Relaxed structures from a DFT study of Al on Si's site at the C core of the Lomer edge dislocation in SiC (F-43m)

They can include metastable forms and reference structures, such as a clean host or a free molecule. Learned potentials proposed many of the starting structures, and made any amorphous part.

The defect in the dipole's cell (AlC280Si279, charge -1), relaxed in r2SCAN:
560
Lattice="15.3561 -15.482 -1.5404 15.3562 15.482 1.5401 0 0 12.3218" pbc="T T T"
Si 15.312 -13.821 0
C 13.919 -12.653 0
C 16.97 -12.725 0
Si 15.748 -9.397 0
Si 18.828 -9.443 0
Si 12.737 -9.318 -0.001
Si 9.736 -9.211 -0.01
C 20.433 -8.354 0
C 14.28 -8.263 0.001
C 17.316 -8.304 0
C 8.187 -8.196 0.001
C 11.279 -8.196 0.01
Si 6.649 -5.166 0
Si 9.726 -5.166 0
Si 12.735 -5.073 0
Si 15.732 -4.989 0
Si 18.822 -4.949 0
Si 21.967 -4.879 0
Si 25.12 -4.879 0
C 8.187 -4.177 0
C 5.178 -4.059 0
C 11.197 -4.059 0
C 14.165 -3.906 0
C 17.216 -3.861 0
C 20.34 -3.793 0
C 26.748 -3.793 0
C 23.544 -3.695 0
Si 7.038 -1.04 0
Si 9.337 -1.041 0
Si 4.176 -0.679 0
Si 12.198 -0.679 0
Si 1.123 -0.583 0
Si 15.252 -0.584 0
Si 18.358 -0.515 0
Si 28.729 -0.515 0
Si 21.556 -0.356 0
Si 25.531 -0.356 0
C 15.067 -14.907 1.541
Si 14.07 -11.564 1.539
Si 17.121 -11.632 1.54
C 18.76 -10.561 1.54
C 15.665 -10.49 1.54
C 12.677 -10.374 1.541
Si 8.187 -7.188 1.537
Si 11.276 -7.183 1.542
Si 14.287 -7.195 1.541
Si 17.325 -7.193 1.54
Si 20.435 -7.204 1.54
Si 23.543 -7.208 1.54
C 6.64 -6.174 1.542
C 9.734 -6.174 1.542
C 12.782 -6.113 1.544
C 15.789 -6.082 1.541
C 18.868 -6.076 1.54
C 21.989 -6.037 1.54
Si 8.187 -3.176 1.54
Si 5.25 -3.018 1.54
Si 11.124 -3.018 1.54
Si 14.042 -2.822 1.54
Si 17.098 -2.759 1.54
Si 20.259 -2.665 1.54
Si 26.828 -2.666 1.54
Si 23.544 -2.535 1.54
C 6.771 -2.048 1.54
C 9.604 -2.049 1.54
C 3.929 -1.759 1.54
C 12.445 -1.759 1.54
C 15.465 -1.671 1.54
C 18.56 -1.613 1.54
C 28.527 -1.613 1.54
C 21.772 -1.483 1.539
C 25.315 -1.483 1.539
Si 6.233 1.434 1.54
Si 10.141 1.434 1.54
Si 3.047 1.597 1.54
Si 13.328 1.596 1.54
Si 16.419 1.661 1.541
Si 19.443 1.76 1.54
Si 27.644 1.76 1.54
C 8.187 2.408 1.54
C 4.78 2.655 1.54
C 11.594 2.655 1.54
C 14.76 2.756 1.54
C 17.812 2.829 1.54
C 20.698 3.049 1.541
C 26.389 3.049 1.541
Si 6.622 5.945 1.54
Si 9.753 5.945 1.54
Si 12.902 6.039 1.54
Si 15.983 6.085 1.54
Si 18.994 6.164 1.539
Si 21.995 6.271 1.53
C 8.187 7.11 1.54
C 11.298 7.128 1.541
C 14.415 7.177 1.541
C 17.45 7.219 1.541
Si 18.995 10.409 1.541
Si 12.909 10.533 1.54
Si 15.999 10.493 1.541
C 14.515 11.621 1.54
C 17.566 11.576 1.541
Si 22.262 2.093 1.552
Si 24.825 2.092 1.552
C 23.544 3.296 1.613
C 20.452 7.286 1.55
Si 15.31 -13.821 3.08
C 13.915 -12.653 3.081
C 16.968 -12.725 3.081
Si 15.745 -9.398 3.08
Si 18.827 -9.443 3.08
Si 12.734 -9.32 3.08
Si 9.729 -9.206 3.079
C 20.432 -8.354 3.08
C 14.277 -8.264 3.081
C 17.314 -8.305 3.08
C 8.187 -8.192 3.082
C 11.272 -8.203 3.083
Si 6.649 -5.162 3.08
Si 9.725 -5.162 3.08
Si 12.736 -5.07 3.082
Si 15.732 -4.989 3.081
Si 18.821 -4.949 3.08
Si 21.966 -4.88 3.08
Si 25.121 -4.88 3.08
C 8.187 -4.174 3.081
C 5.177 -4.057 3.081
C 11.197 -4.057 3.081
C 14.166 -3.904 3.082
C 17.216 -3.861 3.081
C 20.339 -3.793 3.08
C 26.748 -3.793 3.08
C 23.544 -3.695 3.08
Si 7.037 -1.04 3.08
Si 9.337 -1.04 3.08
Si 4.176 -0.678 3.081
Si 12.198 -0.678 3.08
Si 1.123 -0.583 3.081
Si 15.252 -0.583 3.081
Si 18.358 -0.516 3.081
Si 28.73 -0.516 3.081
Si 21.553 -0.369 3.084
Si 25.534 -0.369 3.084
C 5.896 0.377 3.081
C 10.478 0.376 3.08
C 2.798 0.514 3.081
C 13.576 0.514 3.081
C 16.664 0.575 3.081
C 19.76 0.67 3.081
C 27.327 0.67 3.081
C 22.725 1.049 3.092
C 24.362 1.049 3.092
Si 8.187 3.576 3.081
Si 4.906 3.761 3.081
Si 11.468 3.76 3.08
Si 14.609 3.85 3.08
Si 17.661 3.918 3.08
Si 20.615 4.101 3.078
Si 26.472 4.101 3.077
Si 23.544 4.284 3.089
C 6.596 4.782 3.081
C 9.778 4.782 3.081
C 12.97 4.92 3.081
C 16.066 4.992 3.081
C 19.053 5.108 3.081
C 22.012 5.275 3.084
C 25.075 5.275 3.084
Si 11.296 8.278 3.081
Si 14.406 8.289 3.081
Si 17.444 8.286 3.081
Si 20.455 8.299 3.083
C 9.742 9.445 3.081
C 12.863 9.406 3.081
C 15.941 9.4 3.081
C 18.949 9.369 3.084
Si 14.633 12.723 3.081
Si 17.689 12.66 3.081
C 16.266 13.811 3.081
C 15.066 -14.907 4.621
Si 14.069 -11.565 4.621
Si 17.121 -11.632 4.621
C 18.76 -10.561 4.621
C 15.664 -10.49 4.621
C 12.676 -10.375 4.621
Si 8.187 -7.183 4.621
Si 11.272 -7.185 4.621
Si 14.286 -7.196 4.621
Si 17.324 -7.194 4.621
Si 20.435 -7.205 4.621
Si 23.543 -7.208 4.621
C 6.64 -6.173 4.621
C 9.734 -6.173 4.621
C 12.779 -6.115 4.621
C 15.788 -6.082 4.621
C 18.867 -6.077 4.62
C 21.988 -6.038 4.62
Si 8.187 -3.174 4.621
Si 5.25 -3.016 4.621
Si 11.124 -3.017 4.621
Si 14.042 -2.821 4.621
Si 17.098 -2.759 4.621
Si 20.257 -2.67 4.622
Si 26.83 -2.67 4.622
Si 23.544 -2.54 4.622
C 6.771 -2.047 4.621
C 9.604 -2.048 4.621
C 3.929 -1.758 4.621
C 12.445 -1.758 4.621
C 15.465 -1.67 4.621
C 18.56 -1.614 4.621
C 28.528 -1.614 4.621
C 21.77 -1.49 4.623
C 25.318 -1.49 4.623
Si 6.232 1.434 4.621
Si 10.142 1.434 4.621
Si 3.045 1.597 4.621
Si 13.329 1.597 4.621
Si 16.421 1.661 4.621
Si 19.443 1.757 4.62
Si 27.644 1.758 4.62
Si 22.259 2.083 4.621
Si 24.828 2.082 4.621
C 8.187 2.409 4.621
C 4.779 2.655 4.621
C 11.595 2.655 4.621
C 14.763 2.756 4.621
C 17.816 2.829 4.621
C 20.703 3.047 4.621
C 26.384 3.047 4.62
C 23.544 3.322 4.633
Si 6.622 5.945 4.621
Si 9.753 5.945 4.621
Si 12.904 6.039 4.621
Si 15.986 6.084 4.62
Si 18.996 6.162 4.62
Si 22.002 6.276 4.619
C 8.187 7.109 4.621
C 11.299 7.128 4.621
C 14.417 7.176 4.621
C 17.454 7.218 4.621
C 20.459 7.279 4.623
Si 18.995 10.412 4.622
Si 12.91 10.533 4.621
Si 15.999 10.493 4.621
C 14.515 11.621 4.621
C 17.565 11.578 4.622
Si 15.31 -13.821 6.161
C 13.915 -12.653 6.161
C 16.968 -12.725 6.161
Si 15.745 -9.398 6.161
Si 18.827 -9.443 6.161
Si 12.734 -9.32 6.162
Si 9.729 -9.206 6.163
C 20.432 -8.354 6.161
C 14.277 -8.264 6.161
C 17.314 -8.305 6.161
C 8.187 -8.192 6.16
C 11.272 -8.203 6.159
Si 6.649 -5.162 6.162
Si 9.725 -5.162 6.162
Si 12.736 -5.07 6.16
Si 15.732 -4.989 6.161
Si 18.82 -4.95 6.161
Si 21.966 -4.881 6.161
Si 25.121 -4.881 6.161
C 8.187 -4.174 6.161
C 5.178 -4.057 6.161
C 11.197 -4.057 6.161
C 14.166 -3.904 6.16
C 17.215 -3.861 6.161
C 20.338 -3.796 6.161
C 26.749 -3.797 6.161
C 23.544 -3.698 6.161
Si 7.037 -1.04 6.162
Si 9.337 -1.04 6.161
Si 4.176 -0.678 6.161
Si 12.199 -0.678 6.161
Si 1.123 -0.583 6.161
Si 15.252 -0.583 6.161
Si 18.358 -0.516 6.161
Si 28.729 -0.516 6.161
Si 21.553 -0.368 6.161
Si 25.535 -0.368 6.161
C 5.896 0.377 6.161
C 10.478 0.376 6.161
C 2.798 0.514 6.161
C 13.577 0.514 6.161
C 16.665 0.575 6.161
C 19.762 0.67 6.161
C 27.326 0.67 6.161
C 22.725 1.063 6.161
C 24.362 1.062 6.161
Si 8.187 3.576 6.161
Si 4.906 3.761 6.161
Si 11.469 3.76 6.161
Si 14.61 3.849 6.161
Si 17.662 3.917 6.161
Si 20.614 4.099 6.161
Si 26.473 4.099 6.161
Si 23.544 4.287 6.161
C 6.596 4.782 6.161
C 9.778 4.782 6.161
C 12.971 4.92 6.161
C 16.067 4.992 6.161
C 19.055 5.108 6.161
C 22.013 5.273 6.161
C 25.074 5.273 6.161
Si 11.296 8.277 6.161
Si 14.407 8.288 6.161
Si 17.445 8.286 6.161
Si 20.458 8.297 6.161
C 9.743 9.444 6.161
C 12.864 9.405 6.161
C 15.943 9.399 6.161
C 18.952 9.367 6.161
Si 14.633 12.723 6.161
Si 17.689 12.661 6.161
C 16.265 13.812 6.161
C 15.067 -14.907 7.701
Si 14.07 -11.564 7.702
Si 17.121 -11.632 7.702
C 18.76 -10.561 7.701
C 15.665 -10.49 7.701
C 12.677 -10.374 7.701
Si 8.187 -7.188 7.705
Si 11.275 -7.183 7.699
Si 14.287 -7.196 7.701
Si 17.325 -7.193 7.701
Si 20.435 -7.204 7.701
Si 23.543 -7.208 7.701
C 6.64 -6.174 7.7
C 9.734 -6.174 7.7
C 12.782 -6.113 7.698
C 15.789 -6.082 7.701
C 18.867 -6.076 7.701
C 21.988 -6.038 7.701
Si 8.187 -3.176 7.702
Si 5.25 -3.018 7.702
Si 11.124 -3.018 7.702
Si 14.042 -2.822 7.701
Si 17.097 -2.759 7.701
Si 20.257 -2.67 7.7
Si 26.83 -2.67 7.7
Si 23.544 -2.54 7.7
C 6.771 -2.048 7.702
C 9.604 -2.049 7.701
C 3.929 -1.759 7.702
C 12.445 -1.759 7.701
C 15.465 -1.671 7.701
C 18.559 -1.614 7.701
C 28.528 -1.614 7.701
C 21.77 -1.49 7.699
C 25.318 -1.49 7.699
Si 6.232 1.434 7.702
Si 10.142 1.434 7.701
Si 3.045 1.597 7.702
Si 13.329 1.597 7.701
Si 16.421 1.661 7.702
Si 19.443 1.757 7.702
Si 27.644 1.758 7.702
Si 22.259 2.083 7.701
Si 24.828 2.082 7.701
C 8.187 2.409 7.701
C 4.779 2.655 7.701
C 11.595 2.655 7.701
C 14.763 2.756 7.701
C 17.816 2.829 7.701
C 20.703 3.047 7.702
C 26.384 3.047 7.701
C 23.544 3.322 7.689
Si 6.622 5.945 7.701
Si 9.753 5.945 7.701
Si 12.904 6.039 7.701
Si 15.986 6.084 7.702
Si 18.996 6.162 7.702
Si 22.002 6.276 7.703
C 8.187 7.109 7.701
C 11.299 7.128 7.701
C 14.417 7.177 7.701
C 17.454 7.218 7.701
C 20.459 7.279 7.699
Si 18.995 10.412 7.7
Si 12.911 10.531 7.701
Si 15.999 10.493 7.701
C 14.516 11.621 7.701
C 17.565 11.578 7.7
Si 15.312 -13.821 9.241
C 13.919 -12.653 9.241
C 16.97 -12.725 9.241
Si 15.748 -9.397 9.242
Si 18.828 -9.443 9.242
Si 12.737 -9.318 9.243
C 20.433 -8.354 9.242
C 14.28 -8.263 9.241
C 17.316 -8.305 9.241
C 8.187 -8.196 9.241
C 11.279 -8.196 9.232
Si 6.649 -5.166 9.242
Si 9.726 -5.166 9.242
Si 12.735 -5.073 9.241
Si 15.732 -4.989 9.241
Si 18.821 -4.949 9.242
Si 21.966 -4.88 9.242
Si 25.121 -4.88 9.242
C 8.187 -4.177 9.242
C 5.178 -4.059 9.242
C 11.197 -4.059 9.241
C 14.165 -3.906 9.241
C 17.216 -3.861 9.241
C 20.339 -3.793 9.242
C 26.748 -3.793 9.242
C 23.544 -3.695 9.242
Si 7.038 -1.04 9.242
Si 9.337 -1.041 9.242
Si 4.176 -0.679 9.242
Si 12.198 -0.679 9.242
Si 1.123 -0.584 9.242
Si 15.251 -0.584 9.241
Si 18.357 -0.516 9.241
Si 28.73 -0.516 9.241
Si 21.553 -0.369 9.238
Si 25.534 -0.369 9.238
C 5.897 0.376 9.242
C 10.478 0.376 9.242
C 2.799 0.514 9.242
C 13.576 0.514 9.241
C 16.664 0.575 9.241
C 19.76 0.67 9.241
C 27.327 0.67 9.241
C 22.725 1.049 9.231
C 24.362 1.049 9.23
Si 8.187 3.576 9.242
Si 4.906 3.761 9.242
Si 11.468 3.76 9.242
Si 14.609 3.85 9.242
Si 17.661 3.918 9.243
Si 20.615 4.101 9.245
Si 26.472 4.101 9.244
Si 23.544 4.284 9.233
C 6.596 4.782 9.242
C 9.778 4.782 9.242
C 12.97 4.921 9.242
C 16.066 4.992 9.242
C 19.053 5.108 9.241
C 22.012 5.275 9.238
C 25.075 5.275 9.238
Si 11.296 8.277 9.242
Si 14.406 8.288 9.242
Si 17.444 8.286 9.241
Si 20.455 8.299 9.239
C 9.743 9.444 9.242
C 12.864 9.405 9.242
C 15.942 9.4 9.241
C 18.949 9.369 9.238
Si 14.634 12.723 9.241
Si 17.689 12.66 9.241
C 16.266 13.811 9.241
Si 9.736 -9.211 9.252
C 23.544 3.297 10.71
C 15.067 -14.907 10.782
Si 14.08 -11.563 10.782
Si 17.126 -11.632 10.782
C 18.764 -10.561 10.782
C 15.673 -10.489 10.782
C 12.697 -10.375 10.782
Si 8.187 -7.193 10.782
Si 11.274 -7.191 10.782
Si 14.287 -7.196 10.782
Si 17.325 -7.193 10.782
Si 20.435 -7.204 10.782
Si 23.543 -7.208 10.782
C 6.64 -6.178 10.782
C 9.735 -6.178 10.782
C 12.78 -6.116 10.782
C 15.789 -6.082 10.782
C 18.868 -6.076 10.782
C 21.989 -6.037 10.782
Si 8.187 -3.177 10.782
Si 5.25 -3.019 10.782
Si 11.124 -3.019 10.782
Si 14.042 -2.822 10.782
Si 17.098 -2.759 10.782
Si 20.259 -2.665 10.782
Si 26.829 -2.666 10.782
Si 23.544 -2.535 10.782
C 6.771 -2.049 10.782
C 9.604 -2.049 10.782
C 3.929 -1.759 10.782
C 12.445 -1.759 10.782
C 15.465 -1.671 10.782
C 18.56 -1.613 10.782
C 28.528 -1.613 10.782
C 21.772 -1.483 10.783
C 25.315 -1.483 10.783
Si 6.233 1.434 10.782
Si 10.141 1.434 10.782
Si 3.047 1.597 10.782
Si 13.328 1.596 10.782
Si 16.419 1.661 10.782
Si 19.443 1.76 10.782
Si 27.644 1.76 10.782
Si 22.262 2.093 10.77
Si 24.824 2.092 10.77
C 8.187 2.408 10.782
C 4.78 2.655 10.782
C 11.594 2.655 10.782
C 14.76 2.756 10.782
C 17.812 2.829 10.782
C 20.698 3.049 10.781
C 26.389 3.049 10.781
Si 6.622 5.945 10.782
Si 9.753 5.945 10.782
Si 12.903 6.039 10.782
Si 15.983 6.085 10.782
Si 18.994 6.164 10.783
Si 21.995 6.271 10.792
C 8.187 7.109 10.782
C 11.298 7.128 10.782
C 14.415 7.177 10.782
C 17.45 7.219 10.781
C 20.452 7.286 10.772
Si 18.996 10.409 10.782
Si 12.91 10.533 10.782
Si 15.999 10.493 10.782
C 14.515 11.621 10.782
C 17.566 11.576 10.782
C 5.897 0.376 12.322
C 10.477 0.376 12.322
C 2.799 0.514 12.322
C 13.576 0.514 12.322
C 16.664 0.575 12.322
C 19.761 0.672 12.322
C 27.327 0.672 12.322
C 22.726 1.075 12.322
C 24.361 1.075 12.322
Si 8.187 3.576 12.322
Si 4.908 3.761 12.322
Si 11.466 3.76 12.322
Si 14.605 3.85 12.322
Si 17.651 3.918 12.322
Si 20.608 4.114 12.322
Si 26.48 4.114 12.322
Al 23.544 4.295 12.322
C 6.597 4.782 12.322
C 9.777 4.782 12.322
C 12.967 4.921 12.322
C 16.058 4.992 12.322
C 19.033 5.107 12.322
C 21.94 5.314 12.322
C 25.147 5.314 12.322
Si 11.296 8.278 12.322
Si 14.405 8.289 12.322
Si 17.444 8.286 12.322
Si 20.457 8.291 12.322
C 9.742 9.445 12.322
C 12.863 9.406 12.322
C 15.941 9.4 12.322
C 18.951 9.366 12.322
Si 14.633 12.723 12.322
Si 17.689 12.66 12.322
C 16.266 13.811 12.322
